Relaxed structures from a DFT study of Ir(acac)3 adsorbed on Ir(111) precovered with 11.2 Al per nm²

They can include metastable forms and reference structures, such as a clean host or a free molecule. Learned potentials proposed many of the starting structures, and made any amorphous part.

A slab (Al18Ir150), relaxed in rev-vdW-DF2 with the first 100 atoms held:
168
Lattice="13.643 0 0 -6.8215 11.8152 0 0 0 27.5" pbc="T T F"
Ir 1.364 0.788 6
Ir 4.093 0.788 6
Ir 6.821 0.788 6
Ir 9.55 0.788 6
Ir 12.279 0.788 6
Ir 0 3.151 6
Ir 2.729 3.151 6
Ir 5.457 3.151 6
Ir 8.186 3.151 6
Ir 10.914 3.151 6
Ir -1.364 5.514 6
Ir 1.364 5.514 6
Ir 4.093 5.514 6
Ir 6.822 5.514 6
Ir 9.55 5.514 6
Ir -2.729 7.877 6
Ir 0 7.877 6
Ir 2.729 7.877 6
Ir 5.457 7.877 6
Ir 8.186 7.877 6
Ir -4.093 10.24 6
Ir -1.364 10.24 6
Ir 1.364 10.24 6
Ir 4.093 10.24 6
Ir 6.822 10.24 6
Ir 0 0 8.228
Ir 2.729 0 8.228
Ir 5.457 0 8.228
Ir 8.186 0 8.228
Ir 10.914 0 8.228
Ir -1.364 2.363 8.228
Ir 1.364 2.363 8.228
Ir 4.093 2.363 8.228
Ir 6.822 2.363 8.228
Ir 9.55 2.363 8.228
Ir -2.729 4.726 8.228
Ir 0 4.726 8.228
Ir 2.729 4.726 8.228
Ir 5.457 4.726 8.228
Ir 8.186 4.726 8.228
Ir -4.093 7.089 8.228
Ir -1.364 7.089 8.228
Ir 1.364 7.089 8.228
Ir 4.093 7.089 8.228
Ir 6.821 7.089 8.228
Ir -5.457 9.452 8.228
Ir -2.729 9.452 8.228
Ir 0 9.452 8.228
Ir 2.729 9.452 8.228
Ir 5.457 9.452 8.228
Ir 0 1.575 10.456
Ir 2.729 1.575 10.456
Ir 5.457 1.575 10.456
Ir 8.186 1.575 10.456
Ir 10.914 1.575 10.456
Ir -1.364 3.938 10.456
Ir 1.364 3.938 10.456
Ir 4.093 3.938 10.456
Ir 6.822 3.938 10.456
Ir 9.55 3.938 10.456
Ir -2.729 6.301 10.456
Ir 0 6.301 10.456
Ir 2.729 6.301 10.456
Ir 5.457 6.301 10.456
Ir 8.186 6.301 10.456
Ir -4.093 8.665 10.456
Ir -1.364 8.665 10.456
Ir 1.364 8.665 10.456
Ir 4.093 8.665 10.456
Ir 6.821 8.665 10.456
Ir -5.457 11.027 10.456
Ir -2.729 11.027 10.456
Ir 0 11.027 10.456
Ir 2.729 11.027 10.456
Ir 5.457 11.027 10.456
Ir 1.364 0.788 12.684
Ir 4.093 0.788 12.684
Ir 6.821 0.788 12.684
Ir 9.55 0.788 12.684
Ir 12.279 0.788 12.684
Ir 0 3.151 12.684
Ir 2.729 3.151 12.684
Ir 5.457 3.151 12.684
Ir 8.186 3.151 12.684
Ir 10.914 3.151 12.684
Ir -1.364 5.514 12.684
Ir 1.364 5.514 12.684
Ir 4.093 5.514 12.684
Ir 6.822 5.514 12.684
Ir 9.55 5.514 12.684
Ir -2.729 7.877 12.684
Ir 0 7.877 12.684
Ir 2.729 7.877 12.684
Ir 5.457 7.877 12.684
Ir 8.186 7.877 12.684
Ir -4.093 10.24 12.684
Ir -1.364 10.24 12.684
Ir 1.364 10.24 12.684
Ir 4.093 10.24 12.684
Ir 6.822 10.24 12.684
Ir 2.723 0.002 14.898
Ir 5.456 -0.001 14.906
Ir 10.923 0.004 14.889
Ir 1.367 2.358 14.89
Ir 4.095 2.361 14.903
Ir 6.822 2.365 14.904
Ir 9.553 2.359 14.883
Ir 12.271 2.363 14.881
Ir -2.725 4.725 14.907
Ir -0.006 4.729 14.875
Ir 2.733 4.723 14.898
Ir 5.456 4.726 14.904
Ir 8.192 4.732 14.9
Ir -4.087 7.086 14.901
Ir -1.362 7.087 14.898
Ir 1.366 7.093 14.897
Ir 4.087 7.085 14.907
Ir 6.821 7.091 14.885
Ir -2.728 9.446 14.897
Ir 2.727 9.449 14.897
Ir 8.179 9.449 14.877
Ir -0.001 9.455 14.905
Ir 5.464 9.456 14.889
Ir -6.819 11.813 14.904
Ir 1.361 11.814 14.901
Ir -0.044 1.591 17.125
Ir 8.226 1.584 17.133
Ir 10.92 1.579 17.072
Ir -1.341 3.916 17.13
Ir 1.33 3.947 17.113
Ir 9.566 3.905 17.139
Ir 0.001 6.28 17.111
Ir 5.482 6.336 17.139
Ir 8.164 6.333 17.148
Ir -4.132 8.676 17.133
Ir 4.134 8.688 17.142
Ir 6.825 8.673 17.069
Ir -5.474 10.992 17.141
Ir 2.77 11.053 17.132
Ir 2.707 1.577 17.157
Ir 5.459 1.574 17.178
Ir 4.088 3.942 17.176
Ir 6.84 3.951 17.211
Ir -2.727 6.288 17.172
Ir 2.721 6.299 17.194
Ir -1.366 8.653 17.17
Ir 1.374 8.674 17.166
Ir -2.75 11.019 17.172
Ir 0.005 11.032 17.177
Ir 5.437 11.02 17.163
Al 6.691 11.79 19.113
Al 8.391 0.088 19.18
Al 4.037 2.346 19.222
Al 6.927 2.337 19.214
Al 1.075 2.482 19.163
Al 11.015 4.435 19.162
Al 2.607 4.694 19.207
Al 5.467 4.821 19.211
Al 8.312 4.766 19.183
Al -1.335 6.902 19.2
Al 1.335 7.081 19.203
Al 4.244 7.206 19.191
Al 9.439 7.164 19.173
Al -2.787 9.389 19.206
Al 0.022 9.456 19.223
Al 2.936 9.572 19.184
Al -4.232 11.799 19.198
Al -1.379 11.788 19.238

A slab (Al18Ir150), relaxed in rev-vdW-DF2 with the first 100 atoms held:
168
Lattice="13.643 0 0 -6.8215 11.8152 0 0 0 27.5" pbc="T T F"
Ir 1.364 0.788 6
Ir 4.093 0.788 6
Ir 6.821 0.788 6
Ir 9.55 0.788 6
Ir 12.279 0.788 6
Ir 0 3.151 6
Ir 2.729 3.151 6
Ir 5.457 3.151 6
Ir 8.186 3.151 6
Ir 10.914 3.151 6
Ir -1.364 5.514 6
Ir 1.364 5.514 6
Ir 4.093 5.514 6
Ir 6.822 5.514 6
Ir 9.55 5.514 6
Ir -2.729 7.877 6
Ir 0 7.877 6
Ir 2.729 7.877 6
Ir 5.457 7.877 6
Ir 8.186 7.877 6
Ir -4.093 10.24 6
Ir -1.364 10.24 6
Ir 1.364 10.24 6
Ir 4.093 10.24 6
Ir 6.822 10.24 6
Ir 0 0 8.228
Ir 2.729 0 8.228
Ir 5.457 0 8.228
Ir 8.186 0 8.228
Ir 10.914 0 8.228
Ir -1.364 2.363 8.228
Ir 1.364 2.363 8.228
Ir 4.093 2.363 8.228
Ir 6.822 2.363 8.228
Ir 9.55 2.363 8.228
Ir -2.729 4.726 8.228
Ir 0 4.726 8.228
Ir 2.729 4.726 8.228
Ir 5.457 4.726 8.228
Ir 8.186 4.726 8.228
Ir -4.093 7.089 8.228
Ir -1.364 7.089 8.228
Ir 1.364 7.089 8.228
Ir 4.093 7.089 8.228
Ir 6.821 7.089 8.228
Ir -5.457 9.452 8.228
Ir -2.729 9.452 8.228
Ir 0 9.452 8.228
Ir 2.729 9.452 8.228
Ir 5.457 9.452 8.228
Ir 0 1.575 10.456
Ir 2.729 1.575 10.456
Ir 5.457 1.575 10.456
Ir 8.186 1.575 10.456
Ir 10.914 1.575 10.456
Ir -1.364 3.938 10.456
Ir 1.364 3.938 10.456
Ir 4.093 3.938 10.456
Ir 6.822 3.938 10.456
Ir 9.55 3.938 10.456
Ir -2.729 6.301 10.456
Ir 0 6.301 10.456
Ir 2.729 6.301 10.456
Ir 5.457 6.301 10.456
Ir 8.186 6.301 10.456
Ir -4.093 8.665 10.456
Ir -1.364 8.665 10.456
Ir 1.364 8.665 10.456
Ir 4.093 8.665 10.456
Ir 6.821 8.665 10.456
Ir -5.457 11.027 10.456
Ir -2.729 11.027 10.456
Ir 0 11.027 10.456
Ir 2.729 11.027 10.456
Ir 5.457 11.027 10.456
Ir 1.364 0.788 12.684
Ir 4.093 0.788 12.684
Ir 6.821 0.788 12.684
Ir 9.55 0.788 12.684
Ir 12.279 0.788 12.684
Ir 0 3.151 12.684
Ir 2.729 3.151 12.684
Ir 5.457 3.151 12.684
Ir 8.186 3.151 12.684
Ir 10.914 3.151 12.684
Ir -1.364 5.514 12.684
Ir 1.364 5.514 12.684
Ir 4.093 5.514 12.684
Ir 6.822 5.514 12.684
Ir 9.55 5.514 12.684
Ir -2.729 7.877 12.684
Ir 0 7.877 12.684
Ir 2.729 7.877 12.684
Ir 5.457 7.877 12.684
Ir 8.186 7.877 12.684
Ir -4.093 10.24 12.684
Ir -1.364 10.24 12.684
Ir 1.364 10.24 12.684
Ir 4.093 10.24 12.684
Ir 6.822 10.24 12.684
Ir 0.011 0.004 14.888
Ir 2.728 0.001 14.9
Ir 5.459 0 14.91
Ir 1.367 2.359 14.898
Ir 4.098 2.363 14.913
Ir 6.817 2.367 14.889
Ir 9.555 2.354 14.905
Ir 12.279 2.357 14.882
Ir -2.725 4.719 14.915
Ir 0.003 4.726 14.878
Ir 2.731 4.724 14.909
Ir 5.46 4.719 14.888
Ir 8.191 4.727 14.877
Ir -4.095 7.093 14.913
Ir -1.358 7.089 14.888
Ir 1.374 7.094 14.899
Ir 4.091 7.086 14.896
Ir 6.818 7.095 14.902
Ir 2.727 9.448 14.903
Ir 5.451 9.449 14.914
Ir -2.725 9.451 14.88
Ir 0.011 9.455 14.9
Ir 8.183 9.452 14.882
Ir 1.362 11.81 14.896
Ir 4.088 11.809 14.915
Ir -0.032 1.58 17.142
Ir 8.194 1.568 17.117
Ir -1.354 3.93 17.147
Ir 1.34 3.944 17.124
Ir 9.544 3.947 17.141
Ir 6.848 3.957 17.129
Ir -0.009 6.29 17.1
Ir 5.454 6.316 17.114
Ir 8.188 6.294 17.139
Ir -4.096 8.68 17.149
Ir -1.381 8.664 17.103
Ir -5.471 11.001 17.143
Ir -2.739 11.007 17.125
Ir 5.456 11.029 17.127
Ir 2.721 1.574 17.163
Ir 5.474 1.575 17.195
Ir 10.91 1.59 17.159
Ir 4.098 3.959 17.198
Ir -2.716 6.311 17.195
Ir 2.726 6.318 17.167
Ir 1.371 8.671 17.183
Ir 4.089 8.668 17.18
Ir 6.829 8.656 17.16
Ir 0.01 11.021 17.164
Ir 2.727 11.026 17.182
Al 6.73 11.762 19.143
Al 9.444 0.804 19.194
Al 1.211 2.415 19.157
Al 4.095 2.364 19.213
Al 7.053 2.455 19.168
Al 10.952 3.135 19.181
Al 2.646 4.752 19.195
Al 5.651 4.885 19.168
Al -1.186 5.488 19.174
Al 9.453 5.461 19.181
Al 1.298 7.068 19.174
Al 5.414 7.777 19.195
Al 8.188 7.919 19.181
Al -2.664 8.046 19.175
Al -0.048 9.406 19.173
Al 4.163 10.28 19.186
Al -4.125 11.658 19.158
Al -1.379 11.732 19.193

A slab (Al18Ir150), relaxed in rev-vdW-DF2 with the first 100 atoms held:
168
Lattice="13.643 0 0 -6.8215 11.8152 0 0 0 27.5" pbc="T T F"
Ir 1.364 0.788 6
Ir 4.093 0.788 6
Ir 6.821 0.788 6
Ir 9.55 0.788 6
Ir 12.279 0.788 6
Ir 0 3.151 6
Ir 2.729 3.151 6
Ir 5.457 3.151 6
Ir 8.186 3.151 6
Ir 10.914 3.151 6
Ir -1.364 5.514 6
Ir 1.364 5.514 6
Ir 4.093 5.514 6
Ir 6.822 5.514 6
Ir 9.55 5.514 6
Ir -2.729 7.877 6
Ir 0 7.877 6
Ir 2.729 7.877 6
Ir 5.457 7.877 6
Ir 8.186 7.877 6
Ir -4.093 10.24 6
Ir -1.364 10.24 6
Ir 1.364 10.24 6
Ir 4.093 10.24 6
Ir 6.822 10.24 6
Ir 0 0 8.228
Ir 2.729 0 8.228
Ir 5.457 0 8.228
Ir 8.186 0 8.228
Ir 10.914 0 8.228
Ir -1.364 2.363 8.228
Ir 1.364 2.363 8.228
Ir 4.093 2.363 8.228
Ir 6.822 2.363 8.228
Ir 9.55 2.363 8.228
Ir -2.729 4.726 8.228
Ir 0 4.726 8.228
Ir 2.729 4.726 8.228
Ir 5.457 4.726 8.228
Ir 8.186 4.726 8.228
Ir -4.093 7.089 8.228
Ir -1.364 7.089 8.228
Ir 1.364 7.089 8.228
Ir 4.093 7.089 8.228
Ir 6.821 7.089 8.228
Ir -5.457 9.452 8.228
Ir -2.729 9.452 8.228
Ir 0 9.452 8.228
Ir 2.729 9.452 8.228
Ir 5.457 9.452 8.228
Ir 0 1.575 10.456
Ir 2.729 1.575 10.456
Ir 5.457 1.575 10.456
Ir 8.186 1.575 10.456
Ir 10.914 1.575 10.456
Ir -1.364 3.938 10.456
Ir 1.364 3.938 10.456
Ir 4.093 3.938 10.456
Ir 6.822 3.938 10.456
Ir 9.55 3.938 10.456
Ir -2.729 6.301 10.456
Ir 0 6.301 10.456
Ir 2.729 6.301 10.456
Ir 5.457 6.301 10.456
Ir 8.186 6.301 10.456
Ir -4.093 8.665 10.456
Ir -1.364 8.665 10.456
Ir 1.364 8.665 10.456
Ir 4.093 8.665 10.456
Ir 6.821 8.665 10.456
Ir -5.457 11.027 10.456
Ir -2.729 11.027 10.456
Ir 0 11.027 10.456
Ir 2.729 11.027 10.456
Ir 5.457 11.027 10.456
Ir 1.364 0.788 12.684
Ir 4.093 0.788 12.684
Ir 6.821 0.788 12.684
Ir 9.55 0.788 12.684
Ir 12.279 0.788 12.684
Ir 0 3.151 12.684
Ir 2.729 3.151 12.684
Ir 5.457 3.151 12.684
Ir 8.186 3.151 12.684
Ir 10.914 3.151 12.684
Ir -1.364 5.514 12.684
Ir 1.364 5.514 12.684
Ir 4.093 5.514 12.684
Ir 6.822 5.514 12.684
Ir 9.55 5.514 12.684
Ir -2.729 7.877 12.684
Ir 0 7.877 12.684
Ir 2.729 7.877 12.684
Ir 5.457 7.877 12.684
Ir 8.186 7.877 12.684
Ir -4.093 10.24 12.684
Ir -1.364 10.24 12.684
Ir 1.364 10.24 12.684
Ir 4.093 10.24 12.684
Ir 6.822 10.24 12.684
Ir 10.919 0.003 14.884
Ir -1.368 2.369 14.908
Ir 1.367 2.367 14.902
Ir 4.093 2.365 14.903
Ir 6.822 2.368 14.899
Ir 9.549 2.361 14.909
Ir 0 4.726 14.881
Ir 2.729 4.72 14.898
Ir 5.456 4.726 14.903
Ir 8.186 4.728 14.9
Ir 10.913 4.725 14.903
Ir -1.357 7.092 14.899
Ir 1.361 7.09 14.902
Ir 4.089 7.089 14.897
Ir 6.825 7.093 14.901
Ir 9.548 7.089 14.898
Ir 0.004 9.45 14.904
Ir 2.726 9.45 14.903
Ir -5.457 9.45 14.905
Ir -2.73 9.458 14.876
Ir 5.459 9.458 14.877
Ir -6.822 11.813 14.893
Ir -4.095 11.806 14.889
Ir -1.371 11.814 14.877
Ir 1.367 11.807 14.903
Ir 2.724 1.528 17.147
Ir 5.443 1.536 17.123
Ir -1.339 3.945 17.132
Ir 1.339 3.935 17.134
Ir 0.001 6.276 17.138
Ir -4.068 8.695 17.131
Ir -1.399 8.695 17.138
Ir 4.121 8.689 17.128
Ir 6.793 8.698 17.14
Ir -2.733 11.023 17.068
Ir -0.038 11.039 17.136
Ir 2.768 11.035 17.149
Ir 5.461 11.024 17.066
Ir -0.002 1.54 17.166
Ir 10.931 1.538 17.152
Ir 8.181 1.555 17.203
Ir 4.085 3.927 17.173
Ir 6.814 3.935 17.173
Ir 9.555 3.934 17.174
Ir -2.719 6.313 17.182
Ir 2.715 6.295 17.162
Ir 5.452 6.318 17.179
Ir 8.188 6.316 17.164
Ir 1.36 8.671 17.179
Ir -5.462 11.052 17.151
Al -5.446 9.6 19.108
Al 4.076 2.128 19.174
Al 1.363 2.24 19.174
Al -1.319 2.292 19.17
Al 6.746 2.282 19.21
Al 9.623 2.288 19.21
Al 2.633 4.65 19.195
Al -2.607 4.702 19.194
Al 5.412 4.721 19.233
Al 8.2 4.744 19.222
Al -1.314 7.143 19.183
Al 1.321 7.09 19.195
Al -4.062 7.225 19.2
Al 4.071 7.156 19.214
Al 6.818 7.224 19.201
Al 2.866 9.513 19.165
Al -0.164 9.552 19.159
Al 1.373 11.712 19.189

A slab (Al18Ir150), relaxed in rev-vdW-DF2 with the first 100 atoms held:
168
Lattice="13.643 0 0 -6.8215 11.8152 0 0 0 27.5" pbc="T T F"
Ir 1.364 0.788 6
Ir 4.093 0.788 6
Ir 6.821 0.788 6
Ir 9.55 0.788 6
Ir 12.279 0.788 6
Ir 0 3.151 6
Ir 2.729 3.151 6
Ir 5.457 3.151 6
Ir 8.186 3.151 6
Ir 10.914 3.151 6
Ir -1.364 5.514 6
Ir 1.364 5.514 6
Ir 4.093 5.514 6
Ir 6.822 5.514 6
Ir 9.55 5.514 6
Ir -2.729 7.877 6
Ir 0 7.877 6
Ir 2.729 7.877 6
Ir 5.457 7.877 6
Ir 8.186 7.877 6
Ir -4.093 10.24 6
Ir -1.364 10.24 6
Ir 1.364 10.24 6
Ir 4.093 10.24 6
Ir 6.822 10.24 6
Ir 0 0 8.228
Ir 2.729 0 8.228
Ir 5.457 0 8.228
Ir 8.186 0 8.228
Ir 10.914 0 8.228
Ir -1.364 2.363 8.228
Ir 1.364 2.363 8.228
Ir 4.093 2.363 8.228
Ir 6.822 2.363 8.228
Ir 9.55 2.363 8.228
Ir -2.729 4.726 8.228
Ir 0 4.726 8.228
Ir 2.729 4.726 8.228
Ir 5.457 4.726 8.228
Ir 8.186 4.726 8.228
Ir -4.093 7.089 8.228
Ir -1.364 7.089 8.228
Ir 1.364 7.089 8.228
Ir 4.093 7.089 8.228
Ir 6.821 7.089 8.228
Ir -5.457 9.452 8.228
Ir -2.729 9.452 8.228
Ir 0 9.452 8.228
Ir 2.729 9.452 8.228
Ir 5.457 9.452 8.228
Ir 0 1.575 10.456
Ir 2.729 1.575 10.456
Ir 5.457 1.575 10.456
Ir 8.186 1.575 10.456
Ir 10.914 1.575 10.456
Ir -1.364 3.938 10.456
Ir 1.364 3.938 10.456
Ir 4.093 3.938 10.456
Ir 6.822 3.938 10.456
Ir 9.55 3.938 10.456
Ir -2.729 6.301 10.456
Ir 0 6.301 10.456
Ir 2.729 6.301 10.456
Ir 5.457 6.301 10.456
Ir 8.186 6.301 10.456
Ir -4.093 8.665 10.456
Ir -1.364 8.665 10.456
Ir 1.364 8.665 10.456
Ir 4.093 8.665 10.456
Ir 6.821 8.665 10.456
Ir -5.457 11.027 10.456
Ir -2.729 11.027 10.456
Ir 0 11.027 10.456
Ir 2.729 11.027 10.456
Ir 5.457 11.027 10.456
Ir 1.364 0.788 12.684
Ir 4.093 0.788 12.684
Ir 6.821 0.788 12.684
Ir 9.55 0.788 12.684
Ir 12.279 0.788 12.684
Ir 0 3.151 12.684
Ir 2.729 3.151 12.684
Ir 5.457 3.151 12.684
Ir 8.186 3.151 12.684
Ir 10.914 3.151 12.684
Ir -1.364 5.514 12.684
Ir 1.364 5.514 12.684
Ir 4.093 5.514 12.684
Ir 6.822 5.514 12.684
Ir 9.55 5.514 12.684
Ir -2.729 7.877 12.684
Ir 0 7.877 12.684
Ir 2.729 7.877 12.684
Ir 5.457 7.877 12.684
Ir 8.186 7.877 12.684
Ir -4.093 10.24 12.684
Ir -1.364 10.24 12.684
Ir 1.364 10.24 12.684
Ir 4.093 10.24 12.684
Ir 6.822 10.24 12.684
Ir 2.729 0.002 14.905
Ir -1.364 2.368 14.894
Ir 1.371 2.361 14.889
Ir 4.099 2.36 14.908
Ir 6.824 2.362 14.884
Ir 9.549 2.356 14.92
Ir -2.727 4.721 14.887
Ir 0.008 4.727 14.885
Ir 2.739 4.729 14.904
Ir 5.455 4.726 14.89
Ir 8.184 4.724 14.918
Ir -4.091 7.086 14.883
Ir -1.35 7.093 14.888
Ir 1.366 7.092 14.914
Ir 4.09 7.086 14.899
Ir 6.817 7.089 14.925
Ir -0.002 9.448 14.915
Ir 2.73 9.449 14.896
Ir 5.45 9.449 14.908
Ir -5.455 9.452 14.878
Ir -2.718 9.456 14.887
Ir -6.814 11.811 14.873
Ir -1.364 11.812 14.911
Ir 1.366 11.812 14.891
Ir 4.088 11.806 14.908
Ir -0.003 1.583 17.113
Ir 2.717 1.584 17.127
Ir 10.911 1.576 17.136
Ir 1.344 3.93 17.112
Ir 6.81 3.937 17.135
Ir -2.733 6.287 17.09
Ir -0.011 6.28 17.133
Ir -4.113 8.665 17.085
Ir 6.826 8.676 17.142
Ir 0.018 11.039 17.143
Ir 5.457 11.032 17.123
Ir 5.477 1.591 17.157
Ir 8.174 1.57 17.153
Ir -1.35 3.933 17.15
Ir 9.566 3.945 17.209
Ir 4.102 3.951 17.186
Ir 2.739 6.305 17.187
Ir 5.444 6.297 17.154
Ir 8.202 6.316 17.214
Ir -1.385 8.648 17.196
Ir 1.382 8.677 17.159
Ir 4.089 8.669 17.174
Ir -5.486 11.022 17.154
Ir -2.749 11.023 17.189
Ir 2.728 11.025 17.174
Al 13.495 0.065 19.141
Al 2.6 0.068 19.179
Al 5.564 0.052 19.182
Al 9.518 0.768 19.189
Al 4.119 2.38 19.171
Al 0.157 3.08 19.161
Al 8.059 3.091 19.202
Al 11.047 3.079 19.207
Al 2.644 4.674 19.175
Al 6.712 5.449 19.199
Al 9.686 5.607 19.213
Al -1.406 6.855 19.158
Al 1.377 7.093 19.172
Al 5.436 7.868 19.191
Al 8.223 8.126 19.185
Al -2.865 9.363 19.182
Al 0.09 9.505 19.18
Al 4.177 10.292 19.195

A slab (Al18C15H21Ir151O6), relaxed in rev-vdW-DF2 with the first 100 atoms held:
211
Lattice="13.643 0 0 -6.8215 11.8152 0 0 0 35" pbc="T T F"
Ir 1.364 0.788 6
Ir 4.093 0.788 6
Ir 6.821 0.788 6
Ir 9.55 0.788 6
Ir 12.279 0.788 6
Ir 0 3.151 6
Ir 2.729 3.151 6
Ir 5.457 3.151 6
Ir 8.186 3.151 6
Ir 10.914 3.151 6
Ir -1.364 5.514 6
Ir 1.364 5.514 6
Ir 4.093 5.514 6
Ir 6.822 5.514 6
Ir 9.55 5.514 6
Ir -2.729 7.877 6
Ir 0 7.877 6
Ir 2.729 7.877 6
Ir 5.457 7.877 6
Ir 8.186 7.877 6
Ir -4.093 10.24 6
Ir -1.364 10.24 6
Ir 1.364 10.24 6
Ir 4.093 10.24 6
Ir 6.822 10.24 6
Ir 0 0 8.228
Ir 2.729 0 8.228
Ir 5.457 0 8.228
Ir 8.186 0 8.228
Ir 10.914 0 8.228
Ir -1.364 2.363 8.228
Ir 1.364 2.363 8.228
Ir 4.093 2.363 8.228
Ir 6.822 2.363 8.228
Ir 9.55 2.363 8.228
Ir -2.729 4.726 8.228
Ir 0 4.726 8.228
Ir 2.729 4.726 8.228
Ir 5.457 4.726 8.228
Ir 8.186 4.726 8.228
Ir -4.093 7.089 8.228
Ir -1.364 7.089 8.228
Ir 1.364 7.089 8.228
Ir 4.093 7.089 8.228
Ir 6.821 7.089 8.228
Ir -5.457 9.452 8.228
Ir -2.729 9.452 8.228
Ir 0 9.452 8.228
Ir 2.729 9.452 8.228
Ir 5.457 9.452 8.228
Ir 0 1.575 10.456
Ir 2.729 1.575 10.456
Ir 5.457 1.575 10.456
Ir 8.186 1.575 10.456
Ir 10.914 1.575 10.456
Ir -1.364 3.938 10.456
Ir 1.364 3.938 10.456
Ir 4.093 3.938 10.456
Ir 6.822 3.938 10.456
Ir 9.55 3.938 10.456
Ir -2.729 6.301 10.456
Ir 0 6.301 10.456
Ir 2.729 6.301 10.456
Ir 5.457 6.301 10.456
Ir 8.186 6.301 10.456
Ir -4.093 8.665 10.456
Ir -1.364 8.665 10.456
Ir 1.364 8.665 10.456
Ir 4.093 8.665 10.456
Ir 6.821 8.665 10.456
Ir -5.457 11.027 10.456
Ir -2.729 11.027 10.456
Ir 0 11.027 10.456
Ir 2.729 11.027 10.456
Ir 5.457 11.027 10.456
Ir 1.364 0.788 12.684
Ir 4.093 0.788 12.684
Ir 6.821 0.788 12.684
Ir 9.55 0.788 12.684
Ir 12.279 0.788 12.684
Ir 0 3.151 12.684
Ir 2.729 3.151 12.684
Ir 5.457 3.151 12.684
Ir 8.186 3.151 12.684
Ir 10.914 3.151 12.684
Ir -1.364 5.514 12.684
Ir 1.364 5.514 12.684
Ir 4.093 5.514 12.684
Ir 6.822 5.514 12.684
Ir 9.55 5.514 12.684
Ir -2.729 7.877 12.684
Ir 0 7.877 12.684
Ir 2.729 7.877 12.684
Ir 5.457 7.877 12.684
Ir 8.186 7.877 12.684
Ir -4.093 10.24 12.684
Ir -1.364 10.24 12.684
Ir 1.364 10.24 12.684
Ir 4.093 10.24 12.684
Ir 6.822 10.24 12.684
Ir 0.013 0.004 14.887
Ir 2.728 0.001 14.9
Ir 5.459 0 14.908
Ir 1.367 2.359 14.895
Ir 4.098 2.364 14.909
Ir 6.817 2.367 14.887
Ir 9.555 2.354 14.903
Ir 12.278 2.357 14.88
Ir 0.003 4.725 14.875
Ir 2.731 4.726 14.909
Ir 5.46 4.719 14.888
Ir 8.19 4.726 14.876
Ir 10.917 4.718 14.913
Ir -4.095 7.093 14.913
Ir -1.359 7.091 14.884
Ir 1.374 7.095 14.899
Ir 4.091 7.087 14.897
Ir 6.818 7.095 14.902
Ir 2.727 9.448 14.903
Ir 5.451 9.448 14.915
Ir -2.726 9.451 14.878
Ir 0.011 9.455 14.9
Ir 8.184 9.452 14.88
Ir 1.362 11.81 14.894
Ir 4.088 11.808 14.914
Ir -0.032 1.581 17.137
Ir 8.195 1.568 17.113
Ir -1.354 3.929 17.145
Ir 1.339 3.944 17.121
Ir 9.544 3.947 17.141
Ir 6.849 3.958 17.129
Ir -0.012 6.288 17.09
Ir 5.453 6.316 17.116
Ir 8.189 6.294 17.139
Ir -4.096 8.68 17.15
Ir -1.381 8.664 17.1
Ir -5.472 11 17.143
Ir -2.737 11.006 17.124
Ir 5.458 11.031 17.121
Ir 2.721 1.579 17.157
Ir 5.471 1.574 17.189
Ir 10.91 1.589 17.157
Ir 4.098 3.959 17.196
Ir -2.714 6.31 17.189
Ir 2.725 6.318 17.168
Ir 1.371 8.671 17.186
Ir 4.09 8.668 17.187
Ir 6.833 8.656 17.16
Ir 0.01 11.021 17.161
Ir 2.728 11.025 17.181
Al -4.123 11.689 19.14
Al 6.728 11.764 19.143
Al 9.437 0.804 19.196
Al 1.206 2.416 19.156
Al 4.099 2.369 19.215
Al 7.034 2.437 19.155
Al 10.952 3.131 19.18
Al 2.646 4.751 19.194
Al 5.649 4.884 19.171
Al -1.183 5.482 19.174
Al 9.47 5.47 19.177
Al 1.269 7.053 19.162
Al 5.435 7.784 19.194
Al 8.193 7.911 19.187
Al -2.66 8.036 19.171
Al -0.053 9.408 19.173
Al 4.178 10.295 19.183
Al -1.378 11.734 19.194
H 3.313 7.808 21.344
H -3.886 9.665 21.554
H 8.187 4.095 21.654
H 2.391 9.085 22.206
C 2.995 8.176 22.33
H -4.859 10.938 22.317
C -4.121 10.148 22.52
H 7.572 2.741 22.657
C 8.032 3.737 22.683
H 2.357 7.395 22.777
H -3.199 10.594 22.913
O 5.163 7.573 23.004
H 9.029 3.651 23.146
O 7.749 8.74 23.127
O 7.476 5.959 23.184
C 4.196 8.399 23.208
C 7.207 4.73 23.453
C -4.708 9.124 23.451
H 3.28 10.071 24.135
C 4.157 9.425 24.165
Ir 6.714 7.459 24.288
H 6.132 3.188 24.434
C 6.268 4.268 24.39
C -3.947 8.669 24.539
H -2.948 9.093 24.633
C 5.096 9.701 25.171
C 5.501 5.024 25.29
O 5.551 6.3 25.447
O 6.155 9.018 25.427
C -4.317 7.736 25.52
O 8.186 7.15 25.619
H 3.494 4.662 25.937
H 3.93 11.372 25.916
H 5.7 11.616 25.907
H 4.57 3.246 26.114
C 4.897 10.883 26.081
C 4.514 4.337 26.195
H -3.108 6.271 26.507
H -2.402 7.913 26.525
C -3.335 7.344 26.593
H 4.973 10.561 27.129
H 4.696 4.639 27.236
H -3.789 7.5 27.582
